Relaxed surfaces of AlPO4 (R-3)

Miller indices refer to the conventional cell with roughly a = 5.2 Å, c = 21.0 Å. A slab's termination, or an adsorbate's site, needn't be the most stable one. Unless it was free, the lattice is the bulk crystal's, which may come from another functional.

A (0001) slab (4 Al, 16 O and 4 P atoms), relaxed in r2SCAN+rVV10:
24
Lattice="5.286 0 0 -2.643 4.5778 0 0 0 25.4566" pbc="T T F"
O 2.441 0.104 6.955
O 3.975 2.062 6.955
O 1.513 2.411 6.955
P 2.643 1.526 7.47
Al 0 3.052 7.516
O 2.643 1.526 8.998
O 0 3.052 9.25
Al 2.643 1.526 10.73
P 0 3.052 10.779
O 1.127 2.16 11.292
O -1.336 2.521 11.292
O 0.209 4.474 11.292
O 1.336 0.53 14.165
O 4.159 0.892 14.165
O 2.434 3.156 14.165
P 0 0 14.677
Al 2.643 1.526 14.727
O 0 0 16.206
O 2.643 1.526 16.459
Al 0 0 17.941
P 2.643 1.526 17.987
O 3.773 0.64 18.501
O 1.311 0.99 18.501
O 2.845 2.947 18.501

A (0001) slab (6 Al, 24 O and 6 P atoms), relaxed in r2SCAN+rVV10 with the first 12 atoms held:
36
Lattice="5.286 0 0 -2.643 4.5778 0 0 0 32.6574" pbc="T T F"
O 1.335 0.532 14.161
O 4.158 0.89 14.161
O 2.437 3.156 14.161
P 0 0 14.672
Al 2.643 1.526 14.726
O 0 0 16.199
O 2.643 1.526 16.458
Al 0 0 17.932
P 2.643 1.526 17.986
O 3.771 0.636 18.497
O 1.308 0.994 18.497
O 2.849 2.948 18.497
O 2.441 0.104 6.955
O 3.975 2.062 6.955
O 1.513 2.411 6.955
P 2.643 1.526 7.47
Al 0 3.052 7.516
O 2.643 1.526 8.998
O 0 3.052 9.25
Al 2.643 1.526 10.73
P 0 3.052 10.779
O 1.127 2.16 11.292
O -1.336 2.521 11.292
O 0.209 4.474 11.292
O -0.209 1.63 21.366
O 1.336 3.582 21.366
O -1.127 3.943 21.366
Al 0 0 21.927
P 0 3.052 21.878
O 0 3.052 23.407
O 0 0 23.66
Al 0 3.052 25.142
P 0 0 25.188
O 0.202 1.421 25.702
O -1.513 3.692 25.702
O 1.311 4.042 25.702
